Relaxed structures: R-3m Bi(0001) on P63/mmc Ta3AlC2(0001)

4 cells of Bi(0001) on 9 of Ta3AlC2(0001), with [11-20] along [11-20]; the film is strained by +2.2% and +2.2% in the plane and −2.8% along its normal. The learned potential PET-MAD placed the film on the substrate, for up to three pairs of terminations. DFT then relaxed up to 6 Å on each side of the interface, with the rest of the substrate held and the rest of the film rigid, and the same atoms of each slab alone.

The interface (Al18Bi24C36Ta54), relaxed in r2SCAN+rVV10:
132
Lattice="9.2439 0 0 -4.6219 8.0054 0 0 0 43.2" pbc="T T F"
Al 1.541 2.662 7.209
Al 4.622 2.662 7.209
Al 7.703 2.662 7.209
Al 0 5.331 7.209
Al 3.081 5.331 7.209
Al 6.163 5.331 7.209
Al -1.541 7.999 7.209
Al 1.541 7.999 7.209
Al 4.622 7.999 7.209
Ta -0.003 1.78 9.405
Ta 3.078 1.78 9.405
Ta 6.159 1.78 9.405
Ta -1.544 4.449 9.405
Ta 1.537 4.449 9.405
Ta 4.619 4.449 9.405
Ta -3.085 7.117 9.405
Ta -0.003 7.117 9.405
Ta 3.078 7.117 9.405
C 1.539 0.889 10.649
C 4.62 0.889 10.649
C 7.702 0.889 10.649
C -0.002 3.558 10.649
C 3.08 3.558 10.649
C 6.161 3.558 10.649
C -1.542 6.226 10.649
C 1.539 6.226 10.649
C 4.62 6.226 10.649
Ta 0 0 11.96
Ta 3.081 0 11.96
Ta 6.163 0 11.96
Ta -1.541 2.668 11.96
Ta 1.541 2.668 11.96
Ta 4.622 2.668 11.96
Ta -3.081 5.337 11.96
Ta 0 5.337 11.96
Ta 3.081 5.337 11.96
C 0 1.779 13.268
C 3.081 1.779 13.268
C 6.163 1.779 13.268
C -1.541 4.447 13.268
C 1.541 4.447 13.268
C 4.622 4.447 13.268
C -3.081 7.116 13.268
C 0 7.116 13.268
C 3.081 7.116 13.268
Ta 1.541 0.889 14.536
Ta 4.622 0.889 14.536
Ta 7.703 0.889 14.536
Ta 0 3.558 14.536
Ta 3.081 3.558 14.536
Ta 6.163 3.558 14.536
Ta -1.541 6.226 14.536
Ta 1.541 6.226 14.536
Ta 4.622 6.226 14.536
Al 0 0 16.749
Al 3.081 0 16.749
Al 6.163 0 16.749
Al -1.541 2.668 16.749
Al 1.541 2.668 16.749
Al 4.622 2.668 16.749
Al -3.081 5.337 16.749
Al 0 5.337 16.749
Al 3.081 5.337 16.749
Ta 1.541 0.889 18.962
Ta 4.622 0.889 18.962
Ta 7.703 0.889 18.962
Ta 0 3.558 18.962
Ta 3.081 3.558 18.962
Ta 6.163 3.558 18.962
Ta -1.541 6.226 18.962
Ta 1.541 6.226 18.962
Ta 4.622 6.226 18.962
C -0.015 1.797 20.217
C 3.061 1.794 20.228
C 6.136 1.795 20.22
C -1.561 4.467 20.218
C 1.52 4.46 20.221
C 4.598 4.458 20.228
C -3.099 7.126 20.215
C -0.027 7.124 20.218
C 3.058 7.12 20.218
Ta 3.057 0.018 21.543
Ta 6.129 0.015 21.53
Ta 9.215 0.017 21.527
Ta 7.673 2.69 21.53
Ta 6.135 5.35 21.544
Ta 1.516 2.689 21.556
Ta 4.595 2.685 21.554
Ta 3.052 5.349 21.557
Ta -0.023 5.35 21.552
C 1.528 0.918 22.841
C 7.67 0.909 22.804
C 4.591 6.223 22.843
C 4.582 0.902 22.87
C -0.022 3.59 22.857
C 3.054 3.574 22.897
C 6.132 3.587 22.871
C -1.562 6.238 22.867
C 1.502 6.23 22.857
Ta -0.054 1.802 24.003
Ta 6.131 1.797 24.038
Ta -3.137 7.149 24.032
Ta 3.034 7.152 24.005
Ta 3.031 1.803 24.122
Ta -1.577 4.469 24.092
Ta 1.484 4.48 24.132
Ta 4.576 4.478 24.125
Ta -0.037 7.137 24.09
Bi 5.024 2.41 26.574
Bi -2.228 6.578 26.637
Bi 0.507 2.287 26.668
Bi 2.865 6.369 26.656
Bi 0.301 5.132 27.73
Bi 7.394 1.038 28.418
Bi 2.851 1.18 28.351
Bi 4.99 4.901 28.36
Bi 2.592 3.802 30.449
Bi -1.972 3.745 30.459
Bi -4.323 7.795 30.461
Bi 0.358 7.783 30.466
Bi 0.349 2.43 32.063
Bi 4.971 2.43 32.063
Bi -1.962 6.433 32.063
Bi 2.66 6.433 32.063
Bi 2.657 1.105 34.572
Bi 7.279 1.105 34.572
Bi 0.346 5.108 34.572
Bi 4.968 5.108 34.572
Bi -1.964 3.771 36.126
Bi 2.658 3.771 36.126
Bi -4.275 7.773 36.126
Bi 0.347 7.773 36.126

The strained slab of R-3m Bi(0001) alone (Bi24), relaxed in r2SCAN+rVV10:
24
Lattice="9.2439 0 0 -4.6219 8.0054 0 0 0 23.04" pbc="T T F"
Bi 0.745 2.226 6.699
Bi 5.367 2.226 6.699
Bi -1.565 6.228 6.699
Bi 3.057 6.228 6.699
Bi 3.064 0.886 8.288
Bi 7.686 0.886 8.288
Bi 0.754 4.889 8.289
Bi 5.376 4.889 8.288
Bi -1.55 3.547 10.712
Bi 3.072 3.546 10.712
Bi -3.861 7.55 10.712
Bi 0.761 7.55 10.712
Bi 0.77 2.207 12.276
Bi 5.392 2.207 12.276
Bi -1.541 6.21 12.276
Bi 3.081 6.21 12.276
Bi 3.078 0.882 14.786
Bi 7.7 0.882 14.786
Bi 0.767 4.885 14.786
Bi 5.389 4.885 14.786
Bi -1.543 3.548 16.339
Bi 3.079 3.548 16.339
Bi -3.854 7.55 16.339
Bi 0.768 7.55 16.339

The interface (Al18Bi24C36Ta54), relaxed in r2SCAN+rVV10:
132
Lattice="9.2439 0 0 -4.6219 8.0054 0 0 0 43.2" pbc="T T F"
Ta 1.545 0.895 7.183
Ta 4.626 0.895 7.183
Ta 7.707 0.895 7.183
Ta 0.004 3.563 7.183
Ta 3.085 3.563 7.183
Ta 6.166 3.563 7.183
Ta -1.537 6.232 7.183
Ta 1.545 6.232 7.183
Ta 4.626 6.232 7.183
C 0.005 1.783 8.423
C 3.086 1.783 8.423
C 6.167 1.783 8.423
C -1.536 4.451 8.423
C 1.545 4.451 8.423
C 4.627 4.451 8.423
C -3.076 7.12 8.423
C 0.005 7.12 8.423
C 3.086 7.12 8.423
Ta 0.006 0.003 9.728
Ta 3.087 0.003 9.728
Ta 6.168 0.003 9.728
Ta -1.535 2.672 9.728
Ta 1.546 2.672 9.728
Ta 4.628 2.672 9.728
Ta -3.075 5.34 9.728
Ta 0.006 5.34 9.728
Ta 3.087 5.34 9.728
C 1.544 0.889 11.051
C 4.625 0.889 11.051
C 7.706 0.889 11.051
C 0.003 3.558 11.051
C 3.084 3.558 11.051
C 6.166 3.558 11.051
C -1.538 6.226 11.051
C 1.543 6.226 11.051
C 4.625 6.226 11.051
Ta 0 1.779 12.311
Ta 3.081 1.779 12.311
Ta 6.163 1.779 12.311
Ta -1.541 4.447 12.311
Ta 1.541 4.447 12.311
Ta 4.622 4.447 12.311
Ta -3.081 7.116 12.311
Ta 0 7.116 12.311
Ta 3.081 7.116 12.311
Al 0 0 14.524
Al 3.081 0 14.524
Al 6.163 0 14.524
Al -1.541 2.668 14.524
Al 1.541 2.668 14.524
Al 4.622 2.668 14.524
Al -3.081 5.337 14.524
Al 0 5.337 14.524
Al 3.081 5.337 14.524
Ta 0 1.779 16.737
Ta 3.081 1.779 16.737
Ta 6.163 1.779 16.737
Ta -1.541 4.447 16.737
Ta 1.541 4.447 16.737
Ta 4.622 4.447 16.737
Ta -3.081 7.116 16.737
Ta 0 7.116 16.737
Ta 3.081 7.116 16.737
C 1.541 0.889 18.005
C 4.622 0.889 18.005
C 7.703 0.889 18.005
C 0 3.558 18.005
C 3.081 3.558 18.005
C 6.163 3.558 18.005
C -1.541 6.226 18.005
C 1.541 6.226 18.005
C 4.622 6.226 18.005
Ta 0.003 0 19.308
Ta 6.165 0.001 19.311
Ta -1.54 2.666 19.306
Ta 1.542 2.667 19.306
Ta 4.626 2.667 19.312
Ta -3.077 5.333 19.312
Ta 0.002 5.335 19.306
Ta 3.084 5.335 19.307
Ta -1.537 8.004 19.324
C 0.005 1.773 20.614
C 3.083 1.774 20.627
C 6.156 1.774 20.619
C -1.541 4.449 20.616
C 1.541 4.444 20.611
C 4.628 4.444 20.618
C -3.073 7.12 20.63
C 0 7.116 20.621
C 3.086 7.117 20.616
Ta 1.546 0.894 21.909
Ta 4.62 0.879 21.913
Ta 7.702 0.889 21.874
Ta 0.002 3.553 21.858
Ta 3.085 3.555 21.87
Ta 6.167 3.55 21.883
Ta -1.53 6.224 21.907
Ta 1.54 6.223 21.864
Ta 4.632 6.228 21.865
Al -1.525 2.674 24.044
Al 3.032 5.308 24.01
Al 1.56 7.977 24.048
Al -0.025 0.086 24.053
Al 1.541 2.72 24.075
Al 4.615 2.674 24.059
Al -3.026 5.284 24.057
Al 0.042 5.306 24.058
Al -1.573 7.976 24.149
Bi 4.578 6.237 26.154
Bi 3.192 2.763 26.569
Bi 0.926 6.708 26.638
Bi -1.503 2.706 26.909
Bi -1.839 7.83 27.001
Bi 7.678 0.085 28.448
Bi 5.418 4.045 28.445
Bi 0.79 4.075 28.36
Bi 5.472 1.399 30.428
Bi 0.814 1.383 30.537
Bi -1.457 5.333 30.453
Bi 3.14 5.366 30.569
Bi -1.523 2.725 32.1
Bi 3.099 2.725 32.1
Bi -3.834 6.728 32.1
Bi 0.788 6.728 32.1
Bi 3.089 0.059 34.609
Bi 7.711 0.059 34.609
Bi 0.778 4.061 34.609
Bi 5.4 4.061 34.609
Bi 0.781 1.393 36.162
Bi 5.403 1.393 36.162
Bi -1.529 5.395 36.162
Bi 3.092 5.395 36.162
